Relaxed structures from a DFT study of a Ga dangling bond (backed by three N) near the interface of SiO2 on the polar faces of GaN

They can include metastable forms and reference structures, such as a clean host or a free molecule. Learned potentials proposed many of the starting structures, and made any amorphous part.

A reaction's end (FGa79H6N75O73Si33, net moment 1 μB), relaxed in HSE06:
267
Lattice="11.4786 0 0 -0.4415 11.4701 0 0.483 -0.349 25.1699" pbc="T T T"
N 2.314 8.896 0.438
N 8.473 7.255 0.511
N 4.611 11.165 0.602
N 9.397 4.233 0.704
N 6.262 4.931 0.74
N 3.238 5.784 0.721
N 0.131 6.527 0.728
N 5.427 8.064 0.692
N 1.91 0.51 0.848
N 10.728 9.615 0.827
N 7.738 10.399 0.843
N 10.33 1.236 0.904
N 7.215 1.975 0.891
N 1.028 3.521 0.852
N 4.13 2.773 0.96
Ga 4.088 9.401 1.212
Ga 3.74 0.935 1.345
Ga 8.028 5.482 1.26
Ga 1.894 7.112 1.263
Ga 10.271 7.787 1.255
Ga 7.215 8.596 1.324
Ga 1.047 10.139 1.317
Ga 6.776 0.164 1.377
Ga 8.994 2.481 1.431
Ga 2.783 4.046 1.436
Ga 11.137 4.788 1.367
Ga 5.015 6.252 1.367
Ga 0.581 1.755 1.489
Ga 5.9 3.237 1.518
Ga 9.472 10.939 1.488
N 1.92 7.102 3.245
N 10.273 7.833 3.246
N 4.114 9.372 3.215
N 6.778 0.177 3.338
N 3.706 0.947 3.322
N 11.168 4.78 3.324
N 8.083 5.551 3.253
N 5.01 6.31 3.309
N 7.214 8.59 3.277
N 1.045 10.124 3.279
N 0.607 1.736 3.408
N 8.976 2.494 3.38
N 5.898 3.246 3.43
N 2.793 4.035 3.369
N 9.441 10.901 3.411
Ga 1.937 0.437 3.947
Ga 3.24 5.833 3.941
Ga 0.144 6.581 3.897
Ga 8.53 7.314 3.934
Ga 5.438 8.104 3.912
Ga 2.373 8.869 3.923
Ga 10.763 9.598 3.944
Ga 4.571 11.135 3.947
Ga 10.313 1.228 4.011
Ga 7.221 1.956 4.004
Ga 4.116 2.735 3.988
Ga 1.024 3.53 3.991
Ga 9.397 4.292 3.961
Ga 6.341 5.052 3.973
Ga 7.66 10.371 3.962
N 1.929 0.446 5.895
N 7.218 1.973 5.94
N 4.124 2.752 5.933
N 1.031 3.524 5.923
N 9.402 4.295 5.913
N 6.339 5.059 5.922
N 3.259 5.835 5.89
N 0.158 6.587 5.873
N 8.537 7.33 5.902
N 5.458 8.106 5.885
N 2.382 8.879 5.889
N 10.773 9.619 5.902
N 7.667 10.38 5.916
N 4.58 11.145 5.91
N 10.321 1.226 5.951
Ga 3.685 0.954 6.53
Ga 5.904 3.271 6.549
Ga 2.799 4.054 6.519
Ga 11.177 4.797 6.515
Ga 1.93 7.096 6.512
Ga 10.301 7.85 6.53
Ga 1.054 10.148 6.541
Ga 9.44 10.897 6.536
Ga 6.79 0.189 6.555
Ga 0.625 1.728 6.554
Ga 8.983 2.5 6.551
Ga 8.089 5.558 6.587
Ga 5.022 6.329 6.561
Ga 7.218 8.607 6.554
Ga 4.148 9.368 6.554
N 2.796 4.08 8.448
N 6.806 0.199 8.505
N 3.687 0.968 8.473
N 0.653 1.733 8.502
N 8.982 2.494 8.484
N 5.91 3.283 8.498
N 11.176 4.794 8.455
N 5.039 6.327 8.532
N 1.945 7.104 8.468
N 10.294 7.866 8.5
N 7.225 8.616 8.52
N 4.166 9.371 8.53
N 1.07 10.166 8.507
N 9.459 10.904 8.483
N 8.082 5.553 8.556
Ga 4.108 2.786 9.033
Ga 0.166 6.572 9.019
Ga 10.341 1.24 9.09
Ga 7.222 1.994 9.146
Ga 1.049 3.544 9.109
Ga 9.427 4.257 9.141
Ga 3.271 5.821 9.146
Ga 2.376 8.884 9.107
Ga 10.789 9.659 9.125
Ga 4.587 11.2 9.093
Ga 1.958 0.467 9.211
Ga 6.316 5.035 9.242
Ga 8.522 7.337 9.161
Ga 5.493 8.085 9.202
Ga 7.704 10.403 9.159
N 4.063 2.825 10.915
N 10.374 1.249 10.988
N 1.026 3.577 11.036
N 0.178 6.604 10.955
N 4.57 11.219 11.046
N 7.193 1.995 11.1
N 9.425 4.224 11.07
N 3.267 5.863 11.106
N 2.411 8.889 11.091
N 10.839 9.626 11.109
N 7.759 10.417 11.093
N 1.999 0.462 11.239
N 8.532 7.332 11.163
N 5.509 8.104 11.226
N 6.282 5.018 11.266
Ga 10.324 7.844 11.427
Ga 1.919 7.101 11.532
Ga 4.191 9.431 11.473
Ga 6.825 0.202 11.718
Ga 3.794 1.11 11.711
Ga 0.612 1.78 11.693
Ga 9.004 2.425 11.739
Ga 5.781 3.164 11.713
Ga 11.177 4.813 11.653
Ga 9.537 10.964 11.708
Ga 2.779 4.048 11.795
Ga 8.111 5.484 11.767
Ga 7.284 8.689 11.893
Ga 1.09 10.143 11.899
Ga 4.972 6.321 11.973
O 4.9 2.02 13.154
O 11.072 5.524 13.34
H 1.151 6.559 13.332
O 8.892 1.817 13.44
F 0.751 2.136 13.421
H 1.749 7.057 13.433
O 6.012 11.09 13.366
O 10.132 11.232 13.399
O 8.418 5.278 13.512
O 1.344 9.529 13.59
O 7.393 8.902 13.695
O 4.742 6.35 13.79
Si 9.799 5.346 14.324
Si 9.662 0.714 14.35
Si 6.895 10.262 14.437
Si 4.894 2.354 14.77
O 6.035 3.52 14.896
O 3.023 7.947 14.892
Si 2.235 9.372 14.914
O 3.348 10.552 14.918
O 8.12 11.165 14.995
Si 3.85 6.562 15.122
O 3.42 2.86 15.192
O 9.958 4.014 15.193
O 2.71 5.377 15.214
O 9.74 6.64 15.317
O 10.495 1.452 15.536
O 5.281 1.081 15.673
O 5.841 10.05 15.665
O 0.889 3.383 15.857
Si 2.407 3.919 15.887
Si 4.543 10.976 15.939
Si 10.817 2.956 16.041
O 7.4 5.676 16
Si 6.772 4.173 16.192
O 1.385 9.442 16.263
Si 8.565 6.763 16.414
O 4.686 6.641 16.541
O 8.176 8.335 16.616
O 7.828 3.114 16.778
O 10.39 9.801 16.874
O 5.606 4.339 17.305
O 2.733 4.066 17.441
Si 0.386 9.52 17.502
Si 8.915 9.504 17.477
O 4.048 10.742 17.456
O 10.285 3.063 17.594
O 7.952 10.782 17.71
Si 5.233 5.815 17.862
O 9.1 6.302 17.871
Si 8.741 3.013 18.12
O 0.453 8.115 18.324
O 0.839 10.738 18.49
O 6.579 6.316 18.667
O 8.428 1.645 18.904
Si 2.715 4.774 18.871
Si 7.874 0.139 19.014
O 4.052 5.697 18.957
O 9.277 9.044 18.995
Si 4.293 11.204 18.988
O 6.285 0.11 19.135
O 8.3 4.22 19.127
O 1.418 5.719 19.08
Si 8.103 5.831 19.06
O 3.899 1.097 19.252
Si 0.941 7.187 19.56
O 2.746 3.55 19.903
Si 1.087 -0.248 20.033
O 3.866 9.98 19.977
O 2.228 7.886 20.241
O 1.593 1.259 20.339
Si 3.041 2.017 20.276
Si 9.343 9.98 20.321
O 8.014 10.888 20.352
O 10.564 11.037 20.384
O 8.569 6.5 20.452
O 11.2 6.982 20.628
Si 2.753 9.258 20.913
O 1.489 10.26 21.014
Si 9.744 7.257 21.269
O 9.487 8.847 21.445
O 3.922 2.174 21.623
O 5.341 0.064 22.333
O 3.199 8.889 22.435
Si 4.823 1.509 22.773
O 9.638 6.725 22.821
O 5.725 8.998 23.415
O 6.038 2.286 23.519
O 4.931 4.521 23.505
O 9.799 2.265 23.626
O 8.373 4.432 23.644
O 11.08 4.62 23.551
O 2.343 5.098 23.568
O 1.095 7.696 23.555
O 1.136 1.218 23.744
O 6.982 6.603 23.664
O 7.803 -0.216 23.811
O 4.29 6.954 23.818
Si 2.289 8.727 23.782
O 8.338 8.67 23.822
Ga 5.616 10.742 23.769
O 9.924 10.685 23.828
O 3.71 1.094 23.946
Ga 6.611 4.035 23.949
Ga 0.771 5.934 23.934
Si 8.536 7.085 23.94
O 1.699 10.246 23.865
Si 9.806 3.803 24.049
Ga 10.871 0.925 24.098
Si 3.792 5.429 24.095
Si 5.749 7.601 24.093
Si 8.461 10.201 24.244
Si 2.337 0.321 24.261
H 7.676 1.59 25.037
H 1.52 3.124 25
H 11.155 9.381 24.982
H 4.684 2.441 25.115

A reaction's end (FGa79H5N75O73Si33), relaxed in HSE06:
266
Lattice="11.4786 0 0 -0.4415 11.4701 0 0.483 -0.349 25.1699" pbc="T T T"
N 2.302 8.864 0.447
N 8.455 7.22 0.514
N 4.589 11.128 0.617
N 9.377 4.199 0.708
N 3.22 5.747 0.724
N 0.116 6.495 0.725
N 5.407 8.024 0.699
N 6.243 4.893 0.752
N 10.706 9.578 0.832
N 1.886 0.475 0.855
N 10.307 1.203 0.915
N 7.19 1.939 0.908
N 1.005 3.482 0.858
N 7.714 10.366 0.857
N 4.105 2.734 0.972
Ga 4.069 9.362 1.226
Ga 8.008 5.448 1.267
Ga 1.878 7.077 1.27
Ga 10.25 7.75 1.258
Ga 7.194 8.559 1.331
Ga 1.025 10.102 1.32
Ga 6.753 0.127 1.394
Ga 3.714 0.896 1.36
Ga 8.97 2.447 1.44
Ga 2.759 4.009 1.44
Ga 11.118 4.754 1.367
Ga 4.993 6.215 1.377
Ga 0.558 1.716 1.502
Ga 5.873 3.199 1.53
Ga 9.45 10.902 1.497
N 10.243 7.787 3.246
N 4.085 9.328 3.226
N 3.672 0.901 3.338
N 11.139 4.735 3.324
N 8.05 5.508 3.257
N 4.979 6.267 3.317
N 1.893 7.057 3.253
N 7.182 8.546 3.284
N 1.016 10.079 3.282
N 6.745 0.13 3.352
N 0.576 1.688 3.423
N 8.943 2.449 3.391
N 5.86 3.202 3.443
N 2.76 3.989 3.373
N 9.411 10.855 3.42
Ga 3.209 5.781 3.949
Ga 0.113 6.535 3.902
Ga 8.5 7.271 3.937
Ga 5.407 8.059 3.925
Ga 2.342 8.826 3.932
Ga 10.736 9.551 3.946
Ga 1.905 0.385 3.963
Ga 10.279 1.18 4.021
Ga 7.183 1.91 4.011
Ga 4.076 2.69 4.004
Ga 0.993 3.484 3.997
Ga 9.365 4.251 3.96
Ga 6.308 5.008 3.981
Ga 7.629 10.324 3.972
Ga 4.537 11.088 3.963
N 1.889 0.383 5.915
N 7.166 1.92 5.946
N 0.99 3.468 5.929
N 9.359 4.25 5.909
N 6.295 5.008 5.928
N 3.221 5.768 5.897
N 0.12 6.531 5.874
N 8.498 7.282 5.9
N 5.418 8.054 5.899
N 2.344 8.833 5.895
N 10.741 9.562 5.899
N 7.627 10.327 5.927
N 4.538 11.094 5.926
N 10.276 1.167 5.966
N 4.07 2.698 5.955
Ga 8.932 2.457 6.533
Ga 11.135 4.741 6.515
Ga 1.899 7.043 6.502
Ga 10.263 7.797 6.534
Ga 9.407 10.823 6.542
Ga 6.748 0.133 6.567
Ga 3.644 0.896 6.552
Ga 0.586 1.671 6.552
Ga 5.852 3.222 6.553
Ga 2.745 3.999 6.553
Ga 8.045 5.514 6.588
Ga 4.976 6.276 6.572
Ga 7.181 8.551 6.568
Ga 4.105 9.315 6.573
Ga 1.008 10.085 6.572
N 1.922 7.046 8.432
N 6.757 0.138 8.524
N 3.636 0.9 8.504
N 0.597 1.658 8.504
N 8.914 2.453 8.461
N 5.84 3.229 8.502
N 2.713 4.009 8.5
N 11.123 4.724 8.454
N 4.98 6.272 8.54
N 10.255 7.8 8.488
N 7.19 8.555 8.533
N 4.121 9.316 8.549
N 1.01 10.092 8.549
N 9.428 10.808 8.491
N 8.021 5.51 8.552
Ga 10.261 1.17 9.007
Ga 0.149 6.522 8.992
Ga 7.159 1.946 9.129
Ga 4.05 2.72 9.052
Ga 0.946 3.455 9.135
Ga 9.361 4.221 9.12
Ga 2.326 8.798 9.14
Ga 4.539 11.133 9.126
Ga 1.901 0.397 9.225
Ga 6.258 4.983 9.242
Ga 3.207 5.778 9.17
Ga 8.505 7.282 9.194
Ga 5.455 8.027 9.204
Ga 10.742 9.544 9.205
Ga 7.668 10.34 9.162
N 10.23 1.182 10.883
N 3.992 2.752 10.944
N 0.216 6.522 10.857
N 7.118 1.954 11.077
N 0.859 3.427 11.131
N 9.345 4.205 11.056
N 3.216 5.758 11.117
N 2.369 8.799 11.086
N 7.738 10.367 11.107
N 4.525 11.154 11.109
N 8.504 7.266 11.171
N 5.476 8.051 11.222
N 10.788 9.486 11.247
N 1.927 0.411 11.28
N 6.211 4.954 11.255
Ga 4.122 9.343 11.47
Ga 2.667 3.98 11.612
Ga 11.091 4.844 11.585
Ga 6.796 0.156 11.693
Ga 0.431 1.578 11.696
Ga 8.919 2.413 11.654
Ga 5.721 3.118 11.738
Ga 10.342 7.594 11.664
Ga 9.536 10.91 11.671
Ga 3.741 1.05 11.758
Ga 8.017 5.447 11.773
Ga 1.877 7.008 11.786
Ga 7.268 8.619 11.876
Ga 1.093 10.038 11.921
Ga 4.917 6.268 11.964
O 10.626 6.038 13.042
O 10.964 0.342 13.168
O 4.875 2.066 13.215
F 2.392 3.637 13.336
H 1.656 6.953 13.298
O 6.644 -0.183 13.428
O 8.947 1.995 13.415
O 8.201 5.286 13.559
O 7.422 8.938 13.664
O 1.503 9.778 13.66
O 4.803 6.389 13.781
Si 9.829 0.936 14.241
Si 9.619 5.567 14.244
Si 7.085 10.352 14.387
O 8.506 11.123 14.717
Si 4.976 2.413 14.832
O 6.076 3.626 14.884
O 3.154 8.059 14.918
O 10.175 4.249 14.967
Si 2.397 9.485 14.953
O 3.567 10.617 14.98
Si 3.933 6.656 15.119
O 2.839 5.461 15.29
O 9.63 6.816 15.273
O 10.575 1.677 15.461
O 3.571 2.875 15.456
O 5.482 1.168 15.716
O 0.996 3.46 15.727
O 6.127 10.217 15.698
Si 10.908 3.193 15.943
Si 2.506 4.004 15.912
O 7.383 5.831 16.032
Si 4.769 11.061 15.978
Si 6.787 4.307 16.174
O 1.532 9.559 16.302
Si 8.532 6.93 16.441
O 4.792 6.768 16.531
O 7.912 3.292 16.714
O 8.206 8.506 16.667
O 10.507 9.86 16.864
O 5.639 4.439 17.312
O 10.353 3.337 17.476
O 2.616 4.173 17.498
Si 0.5 9.58 17.513
Si 9.03 9.638 17.498
O 4.277 10.797 17.494
O 8.118 10.959 17.691
Si 5.279 5.93 17.854
O 9.127 6.451 17.865
Si 8.828 3.196 18.053
O 0.537 8.157 18.307
O 0.916 10.782 18.533
O 6.614 6.426 18.681
O 8.58 1.812 18.828
Si 2.76 4.875 18.915
O 4.078 5.827 18.923
Si 4.9 -0.191 19.026
Si 8.025 0.309 18.998
O 9.389 9.193 19.019
O 8.366 4.354 19.099
Si 8.143 5.961 19.059
O 6.439 0.261 19.169
O 1.474 5.8 19.242
O 4.009 1.14 19.281
Si 0.998 7.298 19.606
O 2.932 3.646 19.931
O 4.044 10.036 20.008
Si 1.21 -0.14 20.056
O 1.657 1.401 20.263
Si 3.14 2.092 20.271
O 2.267 8.055 20.252
O 8.174 11.084 20.343
Si 9.449 10.102 20.364
O 8.607 6.619 20.45
O 10.717 11.089 20.491
O 11.234 7.141 20.656
Si 2.883 9.378 20.943
O 1.707 10.48 21.052
Si 9.769 7.365 21.295
O 9.481 8.949 21.479
O 3.958 2.187 21.66
O 5.352 0.048 22.351
O 3.249 8.935 22.47
Si 4.826 1.485 22.806
O 9.648 6.762 22.82
O 5.729 8.968 23.428
O 4.931 4.503 23.504
O 1.138 7.651 23.524
O 9.788 2.244 23.626
O 6.03 2.256 23.576
O 8.364 4.423 23.647
O 11.058 4.609 23.554
O 2.335 5.048 23.572
O 1.118 1.185 23.748
O 6.972 6.574 23.665
O 7.786 -0.239 23.828
O 4.271 6.928 23.82
O 8.315 8.645 23.84
Si 2.303 8.705 23.785
Ga 5.601 10.708 23.792
O 9.905 10.659 23.847
Ga 0.772 5.904 23.933
Si 8.525 7.06 23.943
O 1.658 10.204 23.884
O 3.694 1.046 23.952
Ga 6.603 4.014 23.967
Ga 10.852 0.9 24.109
Si 9.793 3.781 24.054
Si 3.781 5.396 24.097
Si 5.735 7.567 24.1
Si 2.315 0.283 24.266
Si 8.441 10.175 24.26
H 1.498 3.078 25.006
H 11.133 9.351 24.988
H 7.644 1.553 25.054
H 4.668 2.4 25.128
